Relaxed structures from a DFT study of one Co atom on free-standing pristine monolayer 1T-PtS2

They can include metastable forms and reference structures, such as a clean host or a free molecule. Learned potentials proposed many of the starting structures, and made any amorphous part.

A slab (1 Co, 16 Pt and 32 S atoms, net moment 1 μB), relaxed in r2SCAN+rVV10:
49
Lattice="14.0943 0 0 -7.0471 12.206 0 0 0 16" pbc="T T F"
S 0.923 2.57 6.135
S 11.406 2.569 6.136
S 6.164 11.648 6.135
S 4.412 2.535 6.171
S 7.916 2.535 6.171
S -0.883 5.582 6.211
S 2.638 5.609 6.171
S 6.164 5.595 6.152
S 9.691 5.608 6.171
S 4.39 8.643 6.171
S 7.939 8.643 6.171
S -2.638 8.651 6.204
S 0.872 8.651 6.205
S -4.418 11.705 6.21
S -0.883 11.69 6.204
S 2.652 11.705 6.211
Pt -0.882 1.527 7.252
Pt 6.164 1.527 7.435
Pt 2.651 1.553 7.439
Pt 9.678 1.552 7.44
Pt 0.906 4.574 7.439
Pt 4.399 4.576 7.409
Pt 7.93 4.576 7.409
Pt 11.422 4.574 7.44
Pt 2.641 7.63 7.435
Pt 6.164 7.635 7.409
Pt 9.687 7.63 7.435
Pt 4.42 10.66 7.44
Pt 7.908 10.66 7.439
Pt -0.883 7.625 7.455
Pt -2.649 10.684 7.454
Pt 0.883 10.684 7.455
S 0.824 0.542 8.698
S 4.405 0.521 8.695
S 7.924 0.521 8.696
S 11.506 0.542 8.698
S -0.882 3.497 8.699
S 2.657 3.571 8.687
S 6.164 3.573 8.657
S 9.672 3.57 8.688
S -2.656 6.609 8.695
S 0.89 6.609 8.696
S 4.413 6.607 8.657
S 7.916 6.607 8.657
S 6.164 9.646 8.688
S -4.415 9.657 8.695
S -0.883 9.664 8.7
S 2.649 9.657 8.696
Co -0.882 1.527 9.865

A slab (1 Co, 16 Pt and 32 S atoms, net moment 1 μB), relaxed in r2SCAN+rVV10:
49
Lattice="14.0943 0 0 -7.0471 12.206 0 0 0 16" pbc="T T F"
S 0.861 2.533 6.232
S 11.465 2.529 6.239
S 4.438 2.568 6.159
S 7.895 2.568 6.166
S -0.885 5.593 6.216
S 2.634 5.597 6.203
S 6.167 5.558 6.17
S 9.693 5.598 6.208
S -2.646 8.644 6.214
S 0.876 8.643 6.21
S 4.405 8.661 6.227
S 7.92 8.666 6.236
S -4.421 11.688 6.224
S -0.884 11.691 6.199
S 2.651 11.692 6.222
S 6.168 11.706 6.245
Pt 6.164 1.533 7.426
Pt 4.407 4.576 7.433
Pt 7.922 4.576 7.439
Pt -0.883 1.536 7.508
Pt 2.658 1.533 7.45
Pt 9.667 1.531 7.457
Pt 0.88 4.579 7.463
Pt 11.447 4.578 7.467
Pt -0.884 7.628 7.462
Pt 2.639 7.627 7.459
Pt 6.161 7.608 7.46
Pt 9.687 7.628 7.465
Pt -6.162 10.678 7.496
Pt -2.642 10.681 7.459
Pt 0.874 10.68 7.456
Pt 4.395 10.678 7.482
S 4.418 0.52 8.689
S 7.908 0.516 8.693
S -0.883 3.579 8.729
S 2.658 3.565 8.693
S 6.163 3.559 8.681
S 9.67 3.564 8.701
S -2.648 6.611 8.71
S 0.881 6.612 8.708
S 4.401 6.595 8.698
S 7.923 6.596 8.703
S -4.394 9.658 8.722
S -0.883 9.665 8.706
S 2.63 9.659 8.714
S 0.88 0.508 8.804
S 11.468 0.49 8.802
S 6.158 9.708 8.801
Co 6.178 11.717 9.841

A slab (1 Co, 16 Pt and 32 S atoms, net moment 1 μB), relaxed in r2SCAN+rVV10:
49
Lattice="14.0943 0 0 -7.0471 12.206 0 0 0 16" pbc="T T F"
S 4.441 2.567 6.274
S 7.887 2.567 6.274
S -0.883 5.596 6.343
S 2.632 5.6 6.324
S 6.164 5.55 6.274
S 9.696 5.6 6.324
S -2.644 8.647 6.343
S 0.878 8.647 6.343
S -0.883 11.689 6.324
S 0.852 2.528 6.37
S 11.477 2.528 6.369
S 4.403 8.679 6.37
S 7.925 8.679 6.369
S -4.434 11.683 6.37
S 2.668 11.683 6.37
S 6.164 11.699 6.422
Pt 6.164 1.533 7.547
Pt 4.407 4.575 7.547
Pt 7.921 4.575 7.547
Pt 2.663 1.54 7.575
Pt 9.665 1.54 7.574
Pt -2.646 4.581 7.59
Pt 0.88 4.581 7.59
Pt -4.405 7.627 7.59
Pt -0.883 7.63 7.59
Pt 2.639 7.627 7.59
Pt 6.164 7.604 7.574
Pt -2.642 10.681 7.59
Pt 0.876 10.681 7.59
Pt -0.883 1.54 7.664
Pt -6.157 10.675 7.664
Pt 4.391 10.675 7.665
S 4.421 0.525 8.816
S 7.907 0.525 8.816
S 2.663 3.57 8.816
S 6.164 3.561 8.793
S 9.665 3.57 8.815
S -2.648 6.611 8.834
S 0.882 6.611 8.834
S 4.406 6.589 8.816
S 7.922 6.589 8.815
S -0.883 9.668 8.834
S -0.883 3.591 8.863
S -4.381 9.649 8.863
S 2.615 9.65 8.864
S 0.916 0.531 8.969
S 11.412 0.531 8.969
S 6.164 9.622 8.969
Co 6.164 11.699 9.726

A slab (1 Co, 16 Pt and 32 S atoms, net moment 1 μB), relaxed in r2SCAN+rVV10:
49
Lattice="14.0943 0 0 -7.0471 12.206 0 0 0 16" pbc="T T F"
S 6.169 11.702 5.714
S 0.873 2.542 7.749
S 11.455 2.542 7.749
S 4.401 8.653 7.749
S 7.928 8.653 7.749
S -4.41 11.694 7.749
S 2.645 11.694 7.749
Co 6.164 11.698 7.703
S 4.403 2.544 7.757
S 7.926 2.544 7.757
S -0.883 5.597 7.755
S 2.638 5.597 7.76
S 6.164 5.595 7.757
S 9.691 5.597 7.76
S -2.643 8.646 7.756
S 0.878 8.646 7.756
S -0.883 11.695 7.76
Pt -0.883 1.539 9.005
Pt 2.639 1.526 8.997
Pt 6.164 1.526 9.005
Pt 9.69 1.526 8.997
Pt -2.642 4.576 9.006
Pt 0.876 4.576 9.006
Pt 4.402 4.579 9.005
Pt 7.927 4.579 9.005
Pt -4.407 7.633 9.006
Pt -0.883 7.63 9.005
Pt 2.641 7.633 9.006
Pt 6.164 7.632 8.997
Pt -6.158 10.675 9.005
Pt -2.648 10.68 9.006
Pt 0.882 10.68 9.006
Pt 4.392 10.675 9.005
S 0.864 0.501 10.224
S 11.464 0.501 10.224
S 6.164 9.681 10.224
S 4.398 0.51 10.251
S 7.931 0.51 10.251
S -0.883 3.617 10.285
S 2.638 3.557 10.25
S 6.164 3.561 10.252
S 9.69 3.557 10.25
S -2.639 6.616 10.261
S 0.873 6.616 10.261
S 4.405 6.617 10.25
S 7.923 6.617 10.251
S -4.358 9.636 10.285
S 2.591 9.636 10.286
S -0.883 9.658 10.261

A slab (1 Co, 16 Pt and 32 S atoms, net moment 3 μB), relaxed in r2SCAN+rVV10:
49
Lattice="14.0943 0 0 -7.0471 12.206 0 0 0 16" pbc="T T F"
Co 0.688 0.189 6.403
S 5.655 11.995 6.479
S 0.856 2.504 6.836
S 4.417 2.537 6.945
S 11.389 2.615 6.926
S 2.655 5.6 6.934
S 4.41 8.628 6.912
S -4.343 11.638 6.931
S 2.561 11.712 6.916
S 7.9 2.558 6.96
S -0.887 5.609 6.977
S 6.178 5.598 6.958
S 9.698 5.606 6.991
S -2.604 8.629 7.037
S 0.885 8.647 6.986
S 7.994 8.632 6.984
S -0.877 11.679 7
Pt 13.148 1.568 8.122
Pt 4.387 10.696 8.096
Pt 2.646 1.516 8.166
Pt 6.16 1.526 8.22
Pt 9.664 1.539 8.181
Pt -2.642 4.587 8.235
Pt 0.893 4.57 8.167
Pt 4.411 4.578 8.19
Pt 7.925 4.586 8.219
Pt 2.661 7.628 8.204
Pt 6.181 7.644 8.186
Pt -6.065 10.631 8.242
Pt 0.891 10.678 8.238
Pt -4.371 7.614 8.271
Pt -0.846 7.617 8.268
Pt -2.6 10.648 8.284
S 6.165 9.731 9.345
S 0.831 0.499 9.369
S 11.437 0.506 9.373
S 2.639 3.537 9.41
S 4.423 6.616 9.436
S 2.704 9.671 9.439
S 4.385 0.525 9.471
S 7.931 0.517 9.466
S -0.853 3.546 9.452
S 6.158 3.566 9.456
S 9.686 3.557 9.464
S -2.602 6.597 9.532
S 0.923 6.571 9.459
S 7.92 6.621 9.472
S -0.833 9.644 9.533
S -4.285 9.578 9.597

A slab (1 Co, 16 Pt and 32 S atoms, net moment 3 μB), relaxed in r2SCAN+rVV10:
49
Lattice="14.0943 0 0 -7.0471 12.206 0 0 0 16" pbc="T T F"
S 4.389 8.499 6.402
S 0.881 2.51 6.548
S 4.389 2.484 6.542
S 6.172 5.54 6.467
S -0.887 5.595 6.536
S 2.649 5.551 6.467
S 9.697 5.595 6.534
S -2.644 8.655 6.544
S 0.883 8.656 6.527
S 7.931 8.67 6.529
S 7.964 2.492 6.561
S 11.44 2.553 6.627
S -4.428 11.688 6.59
S -0.87 11.682 6.564
S 6.131 11.735 6.631
S 2.699 11.732 6.655
Pt 4.41 4.54 7.732
Pt 2.645 7.591 7.728
Pt 6.157 7.575 7.716
Pt 2.641 1.51 7.833
Pt 6.174 1.508 7.797
Pt -2.646 4.606 7.819
Pt 0.888 4.58 7.765
Pt 7.93 4.566 7.762
Pt -0.876 7.635 7.781
Pt 9.685 7.633 7.78
Pt 4.411 10.565 7.757
Pt -2.641 10.673 7.81
Pt 0.9 10.673 7.814
Pt 7.919 10.672 7.834
Pt 9.693 1.548 7.905
Pt -0.879 1.603 7.878
S 2.651 3.571 9.023
S 6.168 3.556 9.015
S -2.645 6.642 9.04
S 0.893 6.609 9.008
S 4.408 6.568 8.962
S 7.912 6.598 9
S 2.661 9.597 9.016
S -0.874 9.653 9.042
S 4.414 0.499 9.067
S 7.914 0.493 9.089
S -0.852 3.65 9.073
S 9.661 3.637 9.084
S -4.405 9.648 9.055
S 6.144 9.577 9.069
S 0.832 0.511 9.164
S 11.454 1.099 9.519
Co 5.792 11.702 9.598

A slab (1 Co, 16 Pt and 32 S atoms, net moment 3 μB), relaxed in r2SCAN+rVV10:
49
Lattice="14.0943 0 0 -7.0471 12.206 0 0 0 16" pbc="T T F"
Co 11.823 0.507 6.402
S 6.16 11.109 6.48
S 2.687 11.697 6.835
S 7.925 2.56 6.945
S 11.47 2.631 6.932
S 4.371 8.559 6.926
S 7.953 8.571 6.915
S -4.395 11.715 6.91
S -0.894 11.709 6.933
S 0.858 2.611 6.984
S 4.393 2.555 6.957
S -0.888 5.64 7.037
S 2.626 5.599 6.991
S 6.165 5.566 6.96
S 9.701 5.61 6.999
S 0.869 8.637 6.976
S -2.648 8.653 6.985
Pt 4.399 10.605 8.122
Pt 7.921 10.661 8.095
Pt 2.62 1.535 8.185
Pt 6.16 1.535 8.19
Pt 9.695 1.536 8.165
Pt -0.891 1.642 8.243
Pt 4.396 4.573 8.219
Pt 7.929 4.575 8.219
Pt -4.41 7.642 8.238
Pt 2.632 7.628 8.234
Pt 6.165 7.602 8.18
Pt -2.654 10.7 8.203
Pt 0.879 10.698 8.166
Pt -2.638 4.634 8.284
Pt 0.874 4.618 8.271
Pt -0.89 7.669 8.268
S 0.821 0.476 9.345
S 4.389 0.526 9.435
S 7.948 0.52 9.409
S 11.483 0.473 9.369
S -4.444 9.716 9.438
S 6.174 9.655 9.373
S 9.683 3.538 9.471
S 2.636 3.552 9.472
S 6.163 3.553 9.456
S 4.407 6.613 9.464
S 7.917 6.614 9.466
S -2.652 6.668 9.533
S 0.87 6.658 9.532
S -0.87 9.724 9.458
S 2.639 9.698 9.451
S -0.87 3.71 9.598

A slab (1 Co, 16 Pt and 32 S atoms, net moment 3 μB), relaxed in r2SCAN+rVV10:
49
Lattice="14.0943 0 0 -7.0471 12.206 0 0 0 16" pbc="T T F"
S 1.001 2.63 6.402
S 4.454 2.565 6.467
S -0.889 5.587 6.527
S 2.684 5.611 6.467
S 6.21 5.637 6.542
S -2.651 8.642 6.544
S 0.877 8.651 6.536
S 4.432 8.662 6.548
S -4.424 11.683 6.529
S -0.878 11.691 6.534
S 7.99 2.537 6.561
S 9.709 5.593 6.564
S 7.924 8.671 6.59
S 2.628 11.702 6.627
S 6.116 11.709 6.631
S 11.45 2.477 6.655
Pt 2.685 1.56 7.716
Pt 0.915 4.594 7.728
Pt 4.439 4.591 7.731
Pt 6.177 1.53 7.762
Pt -0.779 1.578 7.757
Pt -2.627 4.564 7.814
Pt 7.947 4.58 7.797
Pt -4.398 7.63 7.81
Pt -0.884 7.622 7.781
Pt 2.644 7.621 7.765
Pt 6.179 7.638 7.833
Pt -6.164 10.693 7.834
Pt -2.649 10.682 7.78
Pt 0.854 10.669 7.819
Pt 9.672 1.512 7.905
Pt 4.338 10.64 7.878
S 4.408 0.529 9
S -0.815 3.577 9.015
S 2.682 3.579 8.962
S 6.171 3.561 9.015
S -2.63 6.61 9.042
S 0.889 6.602 9.008
S 4.399 6.599 9.023
S -0.909 9.65 9.04
S 7.847 0.495 9.084
S 0.944 0.57 9.068
S 9.696 3.58 9.089
S 7.94 6.608 9.066
S 2.58 9.593 9.073
S -4.392 9.671 9.055
S 6.14 9.704 9.164
S 10.941 0.211 9.52
Co 5.974 12.02 9.598

A slab (1 Co, 16 Pt and 32 S atoms, net moment 3 μB), relaxed in r2SCAN+rVV10:
49
Lattice="14.0943 0 0 -7.0471 12.206 0 0 0 16" pbc="T T F"
Pt -0.503 1.31 6.448
S 1.165 2.834 6.597
S 6.056 11.308 6.607
S 4.409 2.547 6.914
S 2.651 5.648 6.924
S 6.191 5.575 6.93
S 4.359 8.607 6.925
S 7.923 8.631 6.915
S -2.665 8.659 6.944
S -4.466 11.725 6.879
S -0.909 11.702 6.943
S 7.963 2.522 6.974
S -0.9 5.628 6.961
S 9.72 5.566 6.973
S 0.855 8.655 6.978
S 2.6 11.69 6.963
S 11.644 2.425 7.192
Pt 2.585 1.571 8.109
Pt 7.856 10.697 8.113
Pt 6.145 1.532 8.186
Pt 0.894 4.624 8.152
Pt 4.407 4.585 8.162
Pt 7.945 4.562 8.206
Pt 2.618 7.639 8.223
Pt 6.156 7.615 8.163
Pt 9.67 7.634 8.186
Pt -0.912 7.653 8.218
Pt 4.366 10.64 8.155
Pt -2.698 10.706 8.166
Pt 0.839 10.687 8.218
Pt 9.693 1.472 8.258
Pt -2.599 4.591 8.255
Co 13.056 1.608 8.817
S 0.831 0.53 9.415
S 4.323 0.537 9.401
S 2.632 3.575 9.384
S 6.153 3.563 9.428
S 4.403 6.607 9.429
S 7.915 6.612 9.429
S -4.472 9.708 9.403
S -0.946 9.696 9.449
S 6.142 9.656 9.388
S 7.875 0.51 9.465
S 9.711 3.543 9.483
S -0.799 3.695 9.547
S -2.675 6.645 9.464
S 0.847 6.621 9.476
S 2.612 9.681 9.477
S 11.368 0.363 9.552

A slab (1 Co, 16 Pt and 32 S atoms, net moment 3 μB), relaxed in r2SCAN+rVV10:
49
Lattice="14.0943 0 0 -7.0471 12.206 0 0 0 16" pbc="T T F"
S 7.849 2.589 6.518
S 11.349 2.611 6.486
S 9.649 5.605 6.544
S -0.911 11.728 6.543
S 2.532 11.752 6.486
S 4.303 2.56 6.636
S -0.876 5.586 6.595
S 2.619 5.609 6.646
S 6.101 5.675 6.637
S -2.634 8.641 6.589
S 0.891 8.646 6.595
S 0.849 2.493 6.716
S 7.927 8.635 6.652
S 4.432 8.7 6.719
S -4.397 11.704 6.651
S 6.225 11.663 6.786
Pt 9.595 1.58 7.736
Pt 6.123 1.55 7.807
Pt 7.885 4.602 7.807
Pt 11.42 4.585 7.8
Pt -0.873 7.624 7.84
Pt 0.858 10.704 7.8
Pt 2.619 1.511 7.949
Pt 13.113 1.58 7.858
Pt 0.858 4.576 7.886
Pt 4.368 4.598 7.886
Pt -4.381 7.603 7.851
Pt 2.633 7.65 7.886
Pt -2.609 10.673 7.85
Pt 4.305 10.743 7.856
Pt 6.168 7.657 7.951
Pt -5.998 10.582 7.983
S 7.889 0.543 9.026
S 9.64 3.576 9.026
S 4.448 0.497 9.119
S 11.335 0.578 9.126
S -0.951 3.588 9.099
S 6.149 3.57 9.089
S -2.627 6.588 9.082
S 0.864 6.621 9.112
S 7.961 6.579 9.119
S -0.853 9.661 9.082
S 2.583 9.71 9.099
S 2.616 3.573 9.16
S 4.379 6.628 9.161
S -4.246 9.572 9.161
Co 6.206 11.67 9.375
S 1.228 0.234 9.509
S 6.582 9.496 9.514

A slab (1 Co, 16 Pt and 32 S atoms, net moment 3 μB), relaxed in r2SCAN+rVV10:
49
Lattice="14.0943 0 0 -7.0471 12.206 0 0 0 16" pbc="T T F"
Pt -0.883 1.935 6.448
S 1.271 2.617 6.607
S 11.057 2.617 6.606
S 4.456 2.499 6.93
S 7.872 2.499 6.93
S -0.883 5.503 6.884
S 2.651 5.572 6.919
S 6.164 5.602 6.935
S 9.677 5.572 6.918
S -2.64 8.596 6.949
S 0.874 8.596 6.949
S 4.407 8.663 6.978
S 7.921 8.663 6.978
S -4.382 11.64 6.967
S -0.883 11.647 6.984
S 2.616 11.64 6.967
S 6.164 11.902 7.198
Pt 0.895 4.482 8.115
Pt 11.433 4.482 8.115
Pt 2.691 1.489 8.159
Pt 6.164 1.476 8.228
Pt 9.637 1.489 8.158
Pt 4.415 4.551 8.167
Pt 7.913 4.551 8.167
Pt -0.883 7.543 8.171
Pt 2.641 7.584 8.191
Pt 6.164 7.627 8.21
Pt 9.687 7.584 8.191
Pt -2.634 10.617 8.224
Pt 0.868 10.617 8.224
Pt -6.129 10.687 8.261
Pt 4.363 10.687 8.261
Co 13.211 1.327 8.818
S -0.883 3.485 9.42
S 2.653 3.519 9.391
S 6.164 3.537 9.434
S 9.675 3.519 9.39
S -2.635 6.504 9.406
S 0.868 6.504 9.406
S 4.404 6.575 9.433
S 7.924 6.575 9.433
S 4.398 0.449 9.482
S 7.931 0.45 9.482
S -4.388 9.593 9.47
S -0.883 9.566 9.455
S 2.622 9.593 9.47
S 6.164 9.667 9.487
S 1.04 0.487 9.552
S 11.288 0.487 9.552

A slab (1 Co, 16 Pt and 32 S atoms, net moment 1 μB), relaxed in r2SCAN+rVV10:
49
Lattice="14.0943 0 0 -7.0471 12.206 0 0 0 16" pbc="T T F"
Pt -0.882 1.776 6.571
S 1.238 2.537 6.555
S 11.091 2.537 6.556
S 6.164 11.709 6.627
S -0.883 5.535 6.72
S 2.66 5.572 6.738
S 9.669 5.572 6.738
S 4.408 8.688 6.737
S 7.921 8.688 6.737
S 4.447 2.518 6.819
S 7.882 2.518 6.819
S 6.164 5.601 6.765
S -2.637 8.636 6.763
S 0.872 8.636 6.763
S -4.368 11.71 6.803
S -0.883 11.686 6.844
S 2.603 11.71 6.803
Pt 0.889 4.513 7.969
Pt 11.44 4.513 7.969
Pt 4.415 4.579 8.023
Pt 7.914 4.579 8.023
Pt -0.883 7.581 7.99
Pt 2.651 7.624 7.983
Pt 9.678 7.624 7.983
Pt 6.164 7.66 7.992
Pt -6.18 10.745 7.996
Pt 4.415 10.745 7.996
Pt 2.704 1.51 8.077
Pt 6.164 1.499 8.108
Pt 9.624 1.51 8.077
Pt -2.642 10.649 8.059
Pt 0.876 10.649 8.059
Co 13.211 1.517 9.039
S -2.659 6.553 9.211
S 0.893 6.553 9.211
S 4.411 6.631 9.237
S 7.918 6.631 9.237
S 6.164 9.712 9.226
S 2.65 3.566 9.274
S 6.164 3.575 9.305
S 9.679 3.566 9.274
S -4.442 9.64 9.25
S -0.883 9.591 9.282
S 2.676 9.64 9.25
S 1.045 0.435 9.445
S 11.284 0.435 9.445
S 4.407 0.457 9.36
S 7.921 0.457 9.36
S -0.883 3.734 9.393

A slab (1 Co, 16 Pt and 32 S atoms, net moment 1 μB), relaxed in r2SCAN+rVV10:
49
Lattice="14.0943 0 0 -7.0471 12.206 0 0 0 16" pbc="T T F"
S 11.372 2.686 6.448
S 6.248 11.561 6.448
S 7.877 2.538 6.53
S 6.101 5.559 6.545
S 9.66 5.574 6.518
S 4.372 8.607 6.53
S 7.894 8.634 6.518
S 2.664 11.712 6.512
S 0.833 2.518 6.581
S 4.324 2.511 6.594
S 2.573 5.545 6.594
S -0.904 5.598 6.61
S -2.643 8.648 6.566
S 0.868 8.642 6.566
S -4.415 11.679 6.61
S -0.893 11.691 6.566
Co 13.06 1.44 7.183
Pt 9.695 1.576 7.738
Pt 4.449 10.663 7.738
Pt 6.146 1.516 7.809
Pt 4.35 4.548 7.829
Pt 7.887 4.568 7.776
Pt 11.414 4.616 7.842
Pt -0.891 7.64 7.833
Pt 2.623 7.62 7.809
Pt 6.135 7.601 7.776
Pt 9.665 7.617 7.772
Pt 7.941 10.631 7.842
Pt -2.64 10.67 7.833
Pt 0.898 10.693 7.789
Pt 2.587 1.477 7.885
Pt 0.809 4.556 7.885
S 11.646 0.623 8.804
S 7.964 0.527 9.021
S 9.647 3.565 9.033
S 7.903 6.6 9.016
S 6.147 9.627 9.033
S 2.674 9.689 9.021
S 4.41 0.501 9.081
S 2.583 3.528 9.117
S 6.139 3.552 9.051
S -2.689 6.65 9.07
S 0.875 6.623 9.081
S 4.382 6.595 9.051
S -4.396 9.607 9.07
S -0.856 9.68 9.065
S 1.16 0.219 9.394
S -0.994 3.95 9.394
Pt -0.509 1.743 9.552

A slab (1 Co, 16 Pt and 32 S atoms, net moment 1 μB), relaxed in r2SCAN+rVV10:
49
Lattice="14.0943 0 0 -7.0471 12.206 0 0 0 16" pbc="T T F"
S 1.031 2.632 6.605
S 11.304 2.652 6.554
S 9.642 5.574 6.639
S 7.884 8.617 6.639
S 6.184 11.519 6.554
S 7.925 2.502 6.749
S -0.881 5.607 6.726
S 6.103 5.56 6.717
S -2.631 8.655 6.694
S 4.365 8.665 6.748
S -4.396 11.693 6.724
S 4.36 2.503 6.787
S 2.583 5.578 6.789
S 0.892 8.664 6.762
S -0.861 11.701 6.761
S 2.684 11.723 6.773
Co 13.204 1.524 6.959
Pt 7.898 4.566 7.94
Pt 11.405 4.627 7.922
Pt 6.139 7.612 7.94
Pt 9.665 7.617 7.891
Pt 7.944 10.619 7.921
Pt 2.591 1.486 8.028
Pt 6.166 1.516 8.015
Pt 9.751 1.548 8.003
Pt 0.819 4.555 8.031
Pt 4.362 4.554 8.009
Pt -0.887 7.642 7.976
Pt 2.632 7.636 8.015
Pt -2.637 10.672 7.975
Pt 0.906 10.697 8.007
Pt 4.453 10.723 8.003
S 6.153 3.563 9.236
S 9.681 3.601 9.197
S -2.688 6.64 9.18
S 4.398 6.602 9.236
S 7.917 6.607 9.155
S -4.406 9.614 9.179
S 6.195 9.638 9.196
S -0.877 9.668 9.234
S 4.393 0.483 9.26
S 7.966 0.526 9.262
S 2.59 3.53 9.279
S 0.851 6.618 9.262
S 2.675 9.689 9.262
S 1.052 0.2 9.439
S 11.461 0.514 9.373
Pt -0.668 1.656 9.428
S -1.067 3.873 9.446

A slab (16 Pt and 32 S atoms), relaxed in r2SCAN+rVV10:
48
Lattice="14.0943 0 0 -7.0471 12.206 0 0 0 16" pbc="T T F"
Pt 13.212 1.522 6.544
S 1.051 2.638 6.64
S 11.278 2.638 6.641
S 6.164 11.496 6.64
S 7.934 2.55 6.835
S 4.394 2.55 6.834
S -0.883 5.574 6.827
S 2.646 5.579 6.834
S 9.683 5.579 6.834
S -2.645 8.642 6.837
S 0.879 8.642 6.837
S 4.416 8.645 6.834
S 7.913 8.645 6.834
S -4.421 11.703 6.828
S -0.883 11.694 6.837
S 2.655 11.703 6.828
S 6.164 5.591 6.865
Pt 2.599 1.52 8.095
Pt 6.164 1.522 8.085
Pt 9.729 1.52 8.095
Pt -2.621 4.539 8.095
Pt 0.856 4.539 8.095
Pt 4.396 4.57 8.104
Pt 7.933 4.57 8.104
Pt -0.883 7.615 8.08
Pt 2.64 7.626 8.085
Pt 6.164 7.633 8.104
Pt 9.688 7.626 8.085
Pt -6.186 10.714 8.094
Pt -2.653 10.682 8.08
Pt 0.888 10.682 8.08
Pt 4.421 10.714 8.094
S 4.38 0.511 9.325
S 7.949 0.511 9.325
S 2.621 3.545 9.346
S 6.164 3.547 9.342
S 9.708 3.545 9.346
S -2.639 6.586 9.325
S 0.873 6.585 9.325
S 4.395 6.613 9.342
S 7.934 6.613 9.342
S -4.423 9.676 9.324
S -0.883 9.66 9.325
S 2.657 9.676 9.325
S 6.164 9.683 9.345
S 1.091 0.383 9.455
S 11.238 0.383 9.456
S -0.883 3.803 9.456
